Relaxed structures from a DFT study of the fcc Cu(111) / fcc Ir(111) junction

They can include metastable forms and reference structures, such as a clean host or a free molecule. Learned potentials proposed many of the starting structures, and made any amorphous part.

The stack (Cu80Ir65), relaxed in r2SCAN under constraints:
145
Lattice="9.9585 0 0 -4.9792 8.6243 0 0 0 33" pbc="T T F"
Cu 0 1.437 6.5
Cu 2.49 1.437 6.5
Cu 4.979 1.437 6.5
Cu 7.469 1.437 6.5
Cu -1.245 3.593 6.5
Cu 1.245 3.593 6.5
Cu 3.734 3.593 6.5
Cu 6.224 3.593 6.5
Cu -2.49 5.75 6.5
Cu 0 5.75 6.5
Cu 2.49 5.75 6.5
Cu 4.979 5.75 6.5
Cu -3.734 7.906 6.5
Cu -1.245 7.906 6.5
Cu 1.245 7.906 6.5
Cu 3.734 7.906 6.5
Cu 1.245 0.719 8.587
Cu 3.734 0.719 8.587
Cu 6.224 0.719 8.587
Cu 8.714 0.719 8.587
Cu 0 2.875 8.587
Cu 2.49 2.875 8.587
Cu 4.979 2.875 8.587
Cu 7.469 2.875 8.587
Cu -1.245 5.031 8.587
Cu 1.245 5.031 8.587
Cu 3.734 5.031 8.587
Cu 6.224 5.031 8.587
Cu -2.49 7.187 8.587
Cu 0 7.187 8.587
Cu 2.49 7.187 8.587
Cu 4.979 7.187 8.587
Cu -2.478 4.311 10.642
Cu 4.976 4.299 10.636
Cu 6.219 6.47 10.64
Cu 7.458 0.004 10.68
Cu 9.945 0.007 10.673
Cu 1.245 2.149 10.69
Cu 3.729 2.131 10.668
Cu 6.221 2.141 10.657
Cu -1.246 2.16 10.681
Cu 0.017 4.312 10.677
Cu 2.495 4.304 10.674
Cu -1.23 6.467 10.66
Cu 1.252 6.469 10.681
Cu 3.722 6.474 10.651
Cu -2.495 8.613 10.68
Cu -0.001 8.61 10.68
Cu 3.754 3.53 12.726
Cu 6.251 3.585 12.68
Cu 4.95 5.733 12.669
Cu -2.484 5.776 12.686
Cu -3.789 7.904 12.745
Cu 2.478 1.396 12.795
Cu 4.992 1.399 12.765
Cu -0.017 1.451 12.795
Cu 7.469 1.453 12.784
Cu -1.208 3.631 12.752
Cu 1.274 3.577 12.794
Cu 2.494 5.729 12.767
Cu 0.026 5.765 12.78
Cu -1.254 7.894 12.786
Cu 1.242 7.899 12.812
Cu 3.692 7.91 12.762
Cu 6.213 5.065 14.651
Cu 5.163 2.838 14.781
Cu 7.59 2.993 14.809
Cu 3.755 4.854 14.766
Cu -1.296 5.197 14.82
Cu 4.837 7.076 14.784
Cu -2.638 7.27 14.812
Cu 1.153 0.708 14.904
Cu 3.774 0.737 14.886
Cu 6.328 0.712 14.917
Cu 8.709 0.7 14.882
Cu 2.552 2.782 14.893
Cu 0.031 2.924 14.911
Cu 1.226 4.986 14.882
Cu 2.436 7.058 14.908
Cu -0.05 7.25 14.929
Ir 5.094 0.278 17.107
Ir 2.444 0.966 17.105
Ir -0.246 1.6 17.108
Ir 6.978 2.244 17.101
Ir 4.29 2.973 17.097
Ir 1.637 3.628 17.107
Ir -1.028 4.215 17.099
Ir 6.26 4.917 17.109
Ir 3.574 5.66 17.099
Ir 0.909 6.269 17.105
Ir -1.738 6.89 17.099
Ir 5.556 7.608 17.097
Ir 2.812 8.27 17.104
Ir 4.719 4.502 19.248
Ir 0.901 0.516 19.283
Ir 8.169 1.183 19.275
Ir 5.466 1.843 19.267
Ir 2.8 2.503 19.281
Ir 0.134 3.158 19.285
Ir 7.403 3.815 19.258
Ir 2.056 5.161 19.271
Ir -0.625 5.797 19.271
Ir -3.306 6.473 19.251
Ir 3.978 7.166 19.265
Ir 1.281 7.812 19.28
Ir -1.407 8.46 19.274
Ir 9.322 0.072 21.484
Ir 6.638 0.736 21.479
Ir 3.958 1.392 21.482
Ir 1.28 2.058 21.492
Ir -1.404 2.725 21.485
Ir 5.873 3.388 21.475
Ir 3.199 4.05 21.481
Ir 0.519 4.712 21.484
Ir -2.168 5.373 21.476
Ir 5.112 6.039 21.474
Ir 2.433 6.704 21.479
Ir -0.252 7.362 21.479
Ir -2.935 8.023 21.482
Ir 5.109 0.29 23.664
Ir 2.428 0.954 23.664
Ir -0.253 1.617 23.664
Ir 7.024 2.281 23.664
Ir 4.343 2.944 23.664
Ir 1.662 3.607 23.664
Ir -1.019 4.271 23.664
Ir 6.258 4.934 23.664
Ir 3.577 5.598 23.664
Ir 0.896 6.261 23.664
Ir -1.785 6.924 23.664
Ir 5.492 7.588 23.664
Ir 2.811 8.251 23.664
Ir 0.896 0.511 25.866
Ir 8.173 1.175 25.866
Ir 5.492 1.838 25.866
Ir 2.811 2.502 25.866
Ir 0.13 3.165 25.866
Ir 7.407 3.829 25.866
Ir 4.726 4.492 25.866
Ir 2.045 5.155 25.866
Ir -0.636 5.819 25.866
Ir -3.317 6.482 25.866
Ir 3.96 7.146 25.866
Ir 1.279 7.809 25.866
Ir -1.402 8.472 25.866

The stack (Cu80Ir65), relaxed in r2SCAN under constraints:
145
Lattice="9.9585 0 0 -4.9792 8.6243 0 0 0 33" pbc="T T F"
Cu 0 1.437 6.5
Cu 2.49 1.437 6.5
Cu 4.979 1.437 6.5
Cu 7.469 1.437 6.5
Cu -1.245 3.593 6.5
Cu 1.245 3.593 6.5
Cu 3.734 3.593 6.5
Cu 6.224 3.593 6.5
Cu -2.49 5.75 6.5
Cu 0 5.75 6.5
Cu 2.49 5.75 6.5
Cu 4.979 5.75 6.5
Cu -3.734 7.906 6.5
Cu -1.245 7.906 6.5
Cu 1.245 7.906 6.5
Cu 3.734 7.906 6.5
Cu 1.245 0.719 8.587
Cu 3.734 0.719 8.587
Cu 6.224 0.719 8.587
Cu 8.714 0.719 8.587
Cu 0 2.875 8.587
Cu 2.49 2.875 8.587
Cu 4.979 2.875 8.587
Cu 7.469 2.875 8.587
Cu -1.245 5.031 8.587
Cu 1.245 5.031 8.587
Cu 3.734 5.031 8.587
Cu 6.224 5.031 8.587
Cu -2.49 7.187 8.587
Cu 0 7.187 8.587
Cu 2.49 7.187 8.587
Cu 4.979 7.187 8.587
Cu 1.231 2.164 10.648
Cu 6.22 6.444 10.647
Cu -2.487 8.621 10.632
Cu 4.976 8.617 10.648
Cu 5 0.002 10.656
Cu 3.737 2.153 10.659
Cu 6.233 2.152 10.678
Cu 8.706 2.162 10.669
Cu -0.01 4.32 10.682
Cu 2.482 4.307 10.685
Cu 4.975 4.291 10.681
Cu 7.463 4.302 10.676
Cu -1.241 6.466 10.66
Cu 1.251 6.469 10.687
Cu 3.736 6.453 10.679
Cu 2.503 8.622 10.682
Cu -0.032 1.423 12.715
Cu 2.452 1.445 12.683
Cu 4.989 1.456 12.748
Cu -2.47 5.737 12.737
Cu -3.722 7.864 12.668
Cu -1.209 7.94 12.692
Cu 7.479 1.434 12.8
Cu -1.263 3.598 12.796
Cu 1.194 3.603 12.771
Cu 3.704 3.57 12.787
Cu 6.227 3.575 12.804
Cu 2.49 5.732 12.795
Cu 4.991 5.689 12.764
Cu 0.009 5.782 12.784
Cu 1.285 7.923 12.785
Cu 3.761 7.863 12.766
Cu 1.183 0.612 14.682
Cu 3.641 0.857 14.738
Cu -2.36 7.241 14.708
Cu 2.319 2.866 14.835
Cu 5.103 7.06 14.801
Cu 8.683 0.567 14.861
Cu 6.156 0.8 14.888
Cu -0.086 2.744 14.86
Cu 7.468 2.841 14.942
Cu 4.925 2.958 14.896
Cu 3.73 5.001 14.895
Cu 6.384 5.035 14.88
Cu -1.146 5.059 14.874
Cu 1.225 5.051 14.913
Cu 2.527 7.135 14.902
Cu 0.041 7.328 14.855
Ir 4.083 0.274 17.097
Ir 1.409 1.023 17.101
Ir 8.667 1.696 17.102
Ir 5.995 2.298 17.106
Ir 3.352 2.976 17.102
Ir 0.646 3.652 17.1
Ir -2.098 4.298 17.104
Ir 5.187 4.976 17.101
Ir 2.528 5.642 17.111
Ir -0.171 6.246 17.104
Ir -2.884 6.94 17.099
Ir 4.404 7.676 17.101
Ir 1.756 8.28 17.101
Ir -2.451 8.5 19.237
Ir -0.14 0.563 19.255
Ir 7.138 1.206 19.276
Ir 4.451 1.85 19.263
Ir 1.777 2.547 19.268
Ir -0.912 3.216 19.275
Ir 6.346 3.861 19.277
Ir 3.673 4.524 19.28
Ir 1 5.193 19.284
Ir -1.7 5.856 19.263
Ir 5.57 6.523 19.265
Ir 2.912 7.181 19.281
Ir 0.238 7.826 19.274
Ir 8.282 0.106 21.481
Ir 5.596 0.765 21.48
Ir 2.912 1.426 21.475
Ir 0.234 2.096 21.478
Ir 7.509 2.759 21.478
Ir 4.826 3.414 21.481
Ir 2.146 4.083 21.488
Ir -0.539 4.753 21.483
Ir 6.739 5.413 21.478
Ir 4.061 6.073 21.486
Ir 1.382 6.738 21.489
Ir -1.303 7.403 21.476
Ir -3.98 8.066 21.473
Ir 4.061 0.326 23.663
Ir 1.38 0.989 23.663
Ir 8.657 1.653 23.663
Ir 5.976 2.316 23.663
Ir 3.295 2.979 23.663
Ir 0.614 3.643 23.663
Ir -2.067 4.306 23.663
Ir 5.21 4.97 23.663
Ir 2.529 5.633 23.663
Ir -0.152 6.296 23.663
Ir -2.833 6.96 23.663
Ir 4.444 7.623 23.663
Ir 1.763 8.287 23.663
Ir -0.152 0.547 25.865
Ir 7.125 1.21 25.865
Ir 4.444 1.874 25.865
Ir 1.763 2.537 25.865
Ir -0.918 3.2 25.865
Ir 6.359 3.864 25.865
Ir 3.678 4.527 25.865
Ir 0.997 5.191 25.865
Ir -1.684 5.854 25.865
Ir 5.593 6.518 25.865
Ir 2.912 7.181 25.865
Ir 0.231 7.844 25.865
Ir -2.45 8.508 25.865

The stack (Cu80Ir65), relaxed in r2SCAN under constraints:
145
Lattice="9.9585 0 0 -4.9792 8.6243 0 0 0 33" pbc="T T F"
Cu 0 1.437 6.5
Cu 2.49 1.437 6.5
Cu 4.979 1.437 6.5
Cu 7.469 1.437 6.5
Cu -1.245 3.593 6.5
Cu 1.245 3.593 6.5
Cu 3.734 3.593 6.5
Cu 6.224 3.593 6.5
Cu -2.49 5.75 6.5
Cu 0 5.75 6.5
Cu 2.49 5.75 6.5
Cu 4.979 5.75 6.5
Cu -3.734 7.906 6.5
Cu -1.245 7.906 6.5
Cu 1.245 7.906 6.5
Cu 3.734 7.906 6.5
Cu 1.245 0.719 8.587
Cu 3.734 0.719 8.587
Cu 6.224 0.719 8.587
Cu 8.714 0.719 8.587
Cu 0 2.875 8.587
Cu 2.49 2.875 8.587
Cu 4.979 2.875 8.587
Cu 7.469 2.875 8.587
Cu -1.245 5.031 8.587
Cu 1.245 5.031 8.587
Cu 3.734 5.031 8.587
Cu 6.224 5.031 8.587
Cu -2.49 7.187 8.587
Cu 0 7.187 8.587
Cu 2.49 7.187 8.587
Cu 4.979 7.187 8.587
Cu -1.245 2.165 10.641
Cu 6.206 2.153 10.643
Cu 2.494 8.613 10.634
Cu 0.014 0.006 10.653
Cu 1.249 2.164 10.672
Cu 3.724 2.151 10.671
Cu 0 4.314 10.673
Cu 2.491 4.306 10.679
Cu 4.97 4.308 10.677
Cu 7.456 4.316 10.667
Cu 1.249 6.45 10.666
Cu -3.734 6.468 10.683
Cu -1.247 6.459 10.685
Cu 3.743 6.456 10.661
Cu -2.487 8.623 10.682
Cu -0.005 8.607 10.656
Cu 4.936 1.386 12.727
Cu 7.452 1.434 12.66
Cu -0.018 1.478 12.725
Cu -1.265 3.634 12.735
Cu 1.265 7.881 12.709
Cu 3.782 7.898 12.695
Cu 2.45 1.432 12.796
Cu 1.237 3.625 12.788
Cu 3.722 3.56 12.79
Cu 6.203 3.563 12.752
Cu -2.493 5.748 12.808
Cu 2.537 5.74 12.772
Cu 5.009 5.723 12.79
Cu 0.013 5.768 12.797
Cu -3.73 7.906 12.784
Cu -1.258 7.884 12.788
Cu 6.136 2.011 14.747
Cu 8.573 2.228 14.731
Cu 2.585 8.621 14.678
Cu 0.044 0.172 14.809
Cu 0.097 8.45 14.83
Cu 2.542 0.001 14.907
Cu 3.71 2.063 14.889
Cu 1.18 2.264 14.884
Cu 4.92 4.247 14.883
Cu -0.081 4.329 14.879
Cu 2.518 4.306 14.926
Cu 7.299 4.285 14.879
Cu -1.247 6.403 14.933
Cu 1.387 6.415 14.855
Cu -3.725 6.545 14.925
Cu 3.855 6.545 14.851
Ir 4.519 0.668 17.102
Ir 1.867 1.257 17.106
Ir -0.782 1.904 17.101
Ir 6.487 2.662 17.103
Ir 3.775 3.304 17.111
Ir 1.096 3.915 17.108
Ir -1.558 4.609 17.106
Ir 5.697 5.269 17.104
Ir 2.95 5.915 17.104
Ir 0.28 6.612 17.103
Ir -2.371 7.251 17.112
Ir 4.898 7.864 17.101
Ir 2.192 8.584 17.107
Ir 8.736 0.385 19.247
Ir 6.062 1.084 19.254
Ir 3.375 1.737 19.283
Ir 0.71 2.385 19.279
Ir 8.005 3.047 19.259
Ir 5.304 3.717 19.276
Ir 2.615 4.378 19.29
Ir -0.052 5.049 19.279
Ir -2.736 5.701 19.281
Ir 4.522 6.352 19.276
Ir 1.841 7.037 19.267
Ir -0.836 7.717 19.275
Ir -3.526 8.352 19.274
Ir 2.995 0.179 21.484
Ir 0.312 0.84 21.481
Ir 7.597 1.505 21.475
Ir 4.916 2.168 21.484
Ir 2.231 2.832 21.493
Ir -0.445 3.497 21.484
Ir 6.835 4.154 21.482
Ir 4.151 4.819 21.49
Ir 1.469 5.491 21.489
Ir -1.212 6.153 21.482
Ir -3.896 6.81 21.482
Ir 3.382 7.476 21.48
Ir 0.703 8.145 21.48
Ir 4.533 0.62 23.666
Ir 1.852 1.284 23.666
Ir -0.829 1.947 23.666
Ir 6.448 2.61 23.666
Ir 3.767 3.274 23.666
Ir 1.086 3.937 23.666
Ir -1.595 4.601 23.666
Ir 5.682 5.264 23.666
Ir 3.001 5.928 23.666
Ir 0.32 6.591 23.666
Ir -2.362 7.254 23.666
Ir 4.916 7.918 23.666
Ir 2.235 8.581 23.666
Ir 8.746 0.399 25.868
Ir 6.065 1.063 25.868
Ir 3.384 1.726 25.868
Ir 0.703 2.389 25.868
Ir 7.98 3.053 25.868
Ir 5.299 3.716 25.868
Ir 2.618 4.38 25.868
Ir -0.063 5.043 25.868
Ir -2.745 5.706 25.868
Ir 4.533 6.37 25.868
Ir 1.852 7.033 25.868
Ir -0.829 7.697 25.868
Ir -3.511 8.36 25.868

The stack (Cu79Ir65), relaxed in r2SCAN under constraints:
144
Lattice="9.9585 0 0 -4.9792 8.6243 0 0 0 33" pbc="T T F"
Cu 0 1.437 6.5
Cu 2.49 1.437 6.5
Cu 4.979 1.437 6.5
Cu 7.469 1.437 6.5
Cu -1.245 3.593 6.5
Cu 1.245 3.593 6.5
Cu 3.734 3.593 6.5
Cu 6.224 3.593 6.5
Cu -2.49 5.75 6.5
Cu 0 5.75 6.5
Cu 2.49 5.75 6.5
Cu 4.979 5.75 6.5
Cu -3.734 7.906 6.5
Cu -1.245 7.906 6.5
Cu 1.245 7.906 6.5
Cu 3.734 7.906 6.5
Cu 1.245 0.719 8.587
Cu 3.734 0.719 8.587
Cu 6.224 0.719 8.587
Cu 8.714 0.719 8.587
Cu 0 2.875 8.587
Cu 2.49 2.875 8.587
Cu 4.979 2.875 8.587
Cu 7.469 2.875 8.587
Cu -1.245 5.031 8.587
Cu 1.245 5.031 8.587
Cu 3.734 5.031 8.587
Cu 6.224 5.031 8.587
Cu -2.49 7.187 8.587
Cu 0 7.187 8.587
Cu 2.49 7.187 8.587
Cu 4.979 7.187 8.587
Cu 6.225 2.145 10.649
Cu -1.238 2.158 10.649
Cu 7.46 4.312 10.65
Cu -0.001 0.007 10.669
Cu 3.744 2.15 10.669
Cu 1.263 2.16 10.663
Cu 0.008 4.31 10.661
Cu 2.5 4.312 10.682
Cu 4.975 4.316 10.662
Cu -1.253 6.459 10.67
Cu 1.242 6.454 10.682
Cu 3.728 6.472 10.682
Cu 6.209 6.478 10.665
Cu -2.489 8.622 10.678
Cu -0.003 8.602 10.664
Cu 2.487 8.613 10.66
Cu 5.01 1.377 12.729
Cu 7.502 1.449 12.71
Cu 0.034 1.49 12.727
Cu -1.276 3.61 12.713
Cu 6.221 3.553 12.715
Cu -2.554 5.747 12.731
Cu 2.521 1.435 12.77
Cu 1.26 3.617 12.767
Cu 3.756 3.57 12.776
Cu -0.027 5.737 12.776
Cu 2.491 5.745 12.799
Cu 4.951 5.746 12.77
Cu -3.748 7.929 12.77
Cu -1.259 7.875 12.77
Cu 1.262 7.874 12.767
Cu 3.743 7.931 12.774
Cu 6.449 0.718 14.776
Cu 8.838 0.887 14.774
Cu 5.054 2.679 14.779
Cu -0.117 3.071 14.779
Cu 6.117 4.828 14.784
Cu -1.449 5.059 14.78
Cu 3.787 0.647 14.865
Cu 1.276 0.801 14.863
Cu 2.456 2.873 14.853
Cu 3.698 4.925 14.889
Cu 1.178 5.12 14.887
Cu -2.573 7.176 14.866
Cu 0.016 7.214 14.853
Cu 2.607 7.204 14.886
Cu 5.002 7.163 14.853
Ir 8.186 0.196 17.047
Ir 5.513 0.933 17.047
Ir 0.193 2.153 17.046
Ir 7.482 2.881 16.967
Ir 4.805 3.611 17.047
Ir -0.508 4.835 17.047
Ir -3.184 5.558 17.046
Ir 2.861 1.563 17.063
Ir 2.137 4.206 17.062
Ir 4.024 6.214 17.062
Ir 1.34 6.846 17.062
Ir -1.311 7.541 17.063
Ir -4.008 8.163 17.064
Ir 4.024 0.449 19.234
Ir 1.356 1.103 19.234
Ir 8.613 1.77 19.186
Ir 5.953 2.455 19.187
Ir 3.281 3.105 19.222
Ir 0.596 3.738 19.217
Ir -2.083 4.416 19.187
Ir 5.2 5.114 19.218
Ir 2.5 5.755 19.235
Ir -0.185 6.406 19.222
Ir -2.855 7.089 19.235
Ir 4.407 7.755 19.222
Ir 1.706 8.414 19.217
Ir 2.502 0.006 21.443
Ir -0.188 0.677 21.423
Ir 7.096 1.336 21.42
Ir 4.427 2 21.424
Ir 1.739 2.658 21.432
Ir -0.948 3.319 21.42
Ir 6.336 3.986 21.42
Ir 3.656 4.651 21.428
Ir 0.968 5.307 21.428
Ir -1.714 5.965 21.424
Ir 5.565 6.643 21.432
Ir 2.88 7.307 21.428
Ir 0.201 7.965 21.432
Ir 8.246 0.228 23.61
Ir 5.565 0.891 23.61
Ir 2.884 1.554 23.61
Ir 0.202 2.218 23.61
Ir 7.48 2.881 23.61
Ir 4.799 3.545 23.61
Ir 2.118 4.208 23.61
Ir -0.564 4.871 23.61
Ir 6.714 5.535 23.61
Ir 4.033 6.198 23.61
Ir 1.352 6.862 23.61
Ir -1.33 7.525 23.61
Ir -4.011 8.189 23.61
Ir 4.033 0.449 25.812
Ir 1.352 1.112 25.812
Ir 8.629 1.776 25.812
Ir 5.948 2.439 25.812
Ir 3.267 3.102 25.812
Ir 0.585 3.766 25.812
Ir -2.096 4.429 25.812
Ir 5.182 5.093 25.812
Ir 2.501 5.756 25.812
Ir -0.181 6.419 25.812
Ir -2.862 7.083 25.812
Ir 4.416 7.746 25.812
Ir 1.735 8.41 25.812

The stack (Cu77Ir65), relaxed in r2SCAN under constraints:
142
Lattice="9.9585 0 0 -4.9792 8.6243 0 0 0 33" pbc="T T F"
Cu 0 1.437 6.5
Cu 2.49 1.437 6.5
Cu 4.979 1.437 6.5
Cu 7.469 1.437 6.5
Cu -1.245 3.593 6.5
Cu 1.245 3.593 6.5
Cu 3.734 3.593 6.5
Cu 6.224 3.593 6.5
Cu -2.49 5.75 6.5
Cu 0 5.75 6.5
Cu 2.49 5.75 6.5
Cu 4.979 5.75 6.5
Cu -3.734 7.906 6.5
Cu -1.245 7.906 6.5
Cu 1.245 7.906 6.5
Cu 3.734 7.906 6.5
Cu 1.245 0.719 8.587
Cu 3.734 0.719 8.587
Cu 6.224 0.719 8.587
Cu 8.714 0.719 8.587
Cu 0 2.875 8.587
Cu 2.49 2.875 8.587
Cu 4.979 2.875 8.587
Cu 7.469 2.875 8.587
Cu -1.245 5.031 8.587
Cu 1.245 5.031 8.587
Cu 3.734 5.031 8.587
Cu 6.224 5.031 8.587
Cu -2.49 7.187 8.587
Cu 0 7.187 8.587
Cu 2.49 7.187 8.587
Cu 4.979 7.187 8.587
Cu 2.513 0.011 10.623
Cu 1.213 2.161 10.614
Cu 3.742 2.178 10.638
Cu 4.989 8.581 10.634
Cu 5.009 0.022 10.674
Cu 8.701 2.143 10.66
Cu 6.237 2.162 10.686
Cu -0.037 4.326 10.671
Cu 2.457 4.308 10.674
Cu 4.977 4.304 10.689
Cu 7.462 4.312 10.692
Cu -3.722 6.447 10.66
Cu 3.731 6.432 10.683
Cu -1.242 6.492 10.684
Cu 1.239 6.471 10.689
Cu 2.51 8.603 10.684
Cu 2.439 1.521 12.618
Cu -0.018 1.303 12.668
Cu 1.097 3.555 12.734
Cu -3.591 7.896 12.679
Cu 7.458 1.366 12.779
Cu 4.941 1.552 12.765
Cu -1.303 3.491 12.788
Cu 6.209 3.608 12.82
Cu 3.646 3.661 12.767
Cu -2.411 5.75 12.79
Cu 2.433 5.724 12.809
Cu 5.056 5.744 12.783
Cu -0.023 5.778 12.793
Cu 3.814 7.797 12.779
Cu 1.283 7.917 12.812
Cu -1.17 8.039 12.76
Cu 5.352 0.453 14.858
Cu 2.777 1.058 14.87
Cu 0.02 2.126 14.854
Cu 7.292 2.616 14.862
Cu 4.684 3.117 14.859
Cu 2.066 3.91 14.856
Cu -0.776 4.61 14.86
Cu 6.415 5.163 14.863
Cu 3.79 5.883 14.86
Cu 1.147 6.506 14.863
Cu -1.653 7.066 14.862
Cu -4.438 7.848 14.859
Cu 2.952 8.594 14.859
Ir 9.548 0.358 16.943
Ir 1.533 2.318 16.937
Ir -2.72 8.278 16.949
Ir 6.87 1.005 16.959
Ir 4.201 1.649 16.959
Ir -1.167 2.998 16.966
Ir 6.113 3.646 16.972
Ir 3.448 4.309 16.96
Ir 0.758 4.97 16.95
Ir -1.945 5.631 16.968
Ir 5.338 6.302 16.961
Ir 2.661 6.973 16.954
Ir -0.028 7.616 16.953
Ir 3.803 0.103 19.127
Ir 1.128 0.777 19.121
Ir 8.404 1.444 19.132
Ir 5.723 2.1 19.14
Ir 3.049 2.762 19.129
Ir 0.373 3.425 19.127
Ir -2.318 4.09 19.145
Ir 4.963 4.757 19.14
Ir 2.284 5.418 19.127
Ir -0.402 6.074 19.13
Ir -3.089 6.743 19.136
Ir 4.192 7.419 19.126
Ir 1.507 8.072 19.127
Ir 5.338 0.55 21.341
Ir 2.659 1.215 21.34
Ir -0.02 1.879 21.341
Ir 7.255 2.541 21.347
Ir 4.574 3.207 21.345
Ir 1.897 3.87 21.341
Ir -0.783 4.531 21.343
Ir 6.491 5.197 21.348
Ir 3.809 5.864 21.341
Ir 1.129 6.523 21.339
Ir -1.552 7.184 21.341
Ir -4.235 7.853 21.341
Ir 3.041 8.515 21.34
Ir 9.555 0.331 23.526
Ir 6.874 0.994 23.526
Ir 4.193 1.658 23.526
Ir 1.512 2.321 23.526
Ir -1.169 2.985 23.526
Ir 6.108 3.648 23.526
Ir 3.427 4.312 23.526
Ir 0.746 4.975 23.526
Ir -1.935 5.638 23.526
Ir 5.342 6.302 23.526
Ir 2.661 6.965 23.526
Ir -0.02 7.629 23.526
Ir -2.701 8.292 23.526
Ir 3.81 0.11 25.728
Ir 1.129 0.773 25.728
Ir 8.406 1.437 25.728
Ir 5.725 2.1 25.728
Ir 3.044 2.764 25.728
Ir 0.363 3.427 25.728
Ir -2.318 4.09 25.728
Ir 4.959 4.754 25.728
Ir 2.278 5.417 25.728
Ir -0.403 6.081 25.728
Ir -3.084 6.744 25.728
Ir 4.193 7.407 25.728
Ir 1.512 8.071 25.728

The stack (Cu78Ir65), relaxed in r2SCAN under constraints:
143
Lattice="9.9585 0 0 -4.9792 8.6243 0 0 0 33" pbc="T T F"
Cu 0 1.437 6.5
Cu 2.49 1.437 6.5
Cu 4.979 1.437 6.5
Cu 7.469 1.437 6.5
Cu -1.245 3.593 6.5
Cu 1.245 3.593 6.5
Cu 3.734 3.593 6.5
Cu 6.224 3.593 6.5
Cu -2.49 5.75 6.5
Cu 0 5.75 6.5
Cu 2.49 5.75 6.5
Cu 4.979 5.75 6.5
Cu -3.734 7.906 6.5
Cu -1.245 7.906 6.5
Cu 1.245 7.906 6.5
Cu 3.734 7.906 6.5
Cu 1.245 0.719 8.587
Cu 3.734 0.719 8.587
Cu 6.224 0.719 8.587
Cu 8.714 0.719 8.587
Cu 0 2.875 8.587
Cu 2.49 2.875 8.587
Cu 4.979 2.875 8.587
Cu 7.469 2.875 8.587
Cu -1.245 5.031 8.587
Cu 1.245 5.031 8.587
Cu 3.734 5.031 8.587
Cu 6.224 5.031 8.587
Cu -2.49 7.187 8.587
Cu 0 7.187 8.587
Cu 2.49 7.187 8.587
Cu 4.979 7.187 8.587
Cu -0.001 8.621 10.629
Cu 7.478 0.004 10.657
Cu -1.241 2.152 10.683
Cu 1.243 2.158 10.683
Cu 3.722 2.158 10.658
Cu 6.223 2.158 10.656
Cu -0.004 4.305 10.682
Cu 2.484 4.317 10.676
Cu 4.969 4.311 10.668
Cu 7.464 4.301 10.676
Cu -1.244 6.453 10.658
Cu 1.248 6.462 10.656
Cu 3.739 6.474 10.667
Cu 6.228 6.457 10.668
Cu -4.971 8.622 10.676
Cu -2.495 8.619 10.656
Cu 4.964 1.409 12.694
Cu 4.978 5.747 12.749
Cu -1.219 7.9 12.695
Cu 1.229 7.925 12.694
Cu 0.01 1.431 12.79
Cu 2.496 1.395 12.765
Cu 7.431 1.447 12.765
Cu -1.254 3.581 12.79
Cu 1.242 3.6 12.791
Cu 3.705 3.572 12.765
Cu 6.178 3.589 12.761
Cu -2.462 5.729 12.764
Cu 0.029 5.769 12.764
Cu 2.511 5.786 12.761
Cu -3.713 7.864 12.761
Cu 3.732 7.937 12.764
Cu 1.251 0.574 14.823
Cu 8.583 0.841 14.829
Cu 4.853 2.586 14.782
Cu 2.451 2.699 14.83
Cu 7.339 2.942 14.822
Cu 3.763 4.989 14.831
Cu -1.077 5.082 14.829
Cu 1.365 5.108 14.822
Cu 6.239 5.076 14.831
Cu -2.187 7.215 14.783
Cu 4.925 7.181 14.831
Cu 2.305 7.441 14.783
Cu -0.005 8.62 14.8
Cu 0 2.875 14.878
Ir 6.53 0.433 16.902
Ir 3.828 1.133 16.902
Ir -0.407 7.066 16.903
Ir 1.158 1.803 17.007
Ir 8.444 2.41 17.007
Ir 5.797 3.118 17.003
Ir 3.078 3.768 17.008
Ir 0.348 4.42 17.007
Ir -2.315 5.101 17.007
Ir 4.977 5.752 17.02
Ir 2.284 6.359 17.003
Ir -3.11 7.78 17.004
Ir 4.207 8.387 17.008
Ir 4.977 0.002 19.096
Ir 2.31 0.676 19.146
Ir 6.894 1.976 19.146
Ir 4.221 2.647 19.138
Ir 0.748 5.98 19.146
Ir -1.915 6.649 19.138
Ir 2.666 7.959 19.137
Ir -0.376 1.321 19.171
Ir 1.531 3.332 19.172
Ir -1.164 3.979 19.171
Ir 6.125 4.648 19.18
Ir 3.447 5.31 19.18
Ir 5.36 7.299 19.18
Ir 0.77 0.224 21.37
Ir 8.037 0.886 21.365
Ir 5.359 1.543 21.355
Ir 2.683 2.211 21.365
Ir -0.002 2.877 21.368
Ir 7.273 3.535 21.371
Ir 4.594 4.194 21.37
Ir 1.91 4.873 21.37
Ir -0.767 5.535 21.366
Ir -3.44 6.199 21.37
Ir 3.819 6.864 21.37
Ir 1.142 7.527 21.355
Ir -1.526 8.187 21.355
Ir 6.509 0.445 23.549
Ir 3.827 1.109 23.549
Ir 1.146 1.772 23.549
Ir 8.424 2.436 23.549
Ir 5.742 3.099 23.549
Ir 3.061 3.762 23.549
Ir 0.38 4.426 23.549
Ir -2.301 5.089 23.549
Ir 4.976 5.753 23.549
Ir 2.295 6.416 23.549
Ir -0.386 7.08 23.549
Ir -3.067 7.743 23.549
Ir 4.21 8.406 23.549
Ir 4.976 0.003 25.751
Ir 2.295 0.667 25.751
Ir -0.386 1.33 25.751
Ir 6.892 1.993 25.751
Ir 4.21 2.657 25.751
Ir 1.529 3.32 25.751
Ir -1.152 3.984 25.751
Ir 6.126 4.647 25.751
Ir 3.444 5.31 25.751
Ir 0.763 5.974 25.751
Ir -1.918 6.637 25.751
Ir 5.359 7.301 25.751
Ir 2.678 7.964 25.751
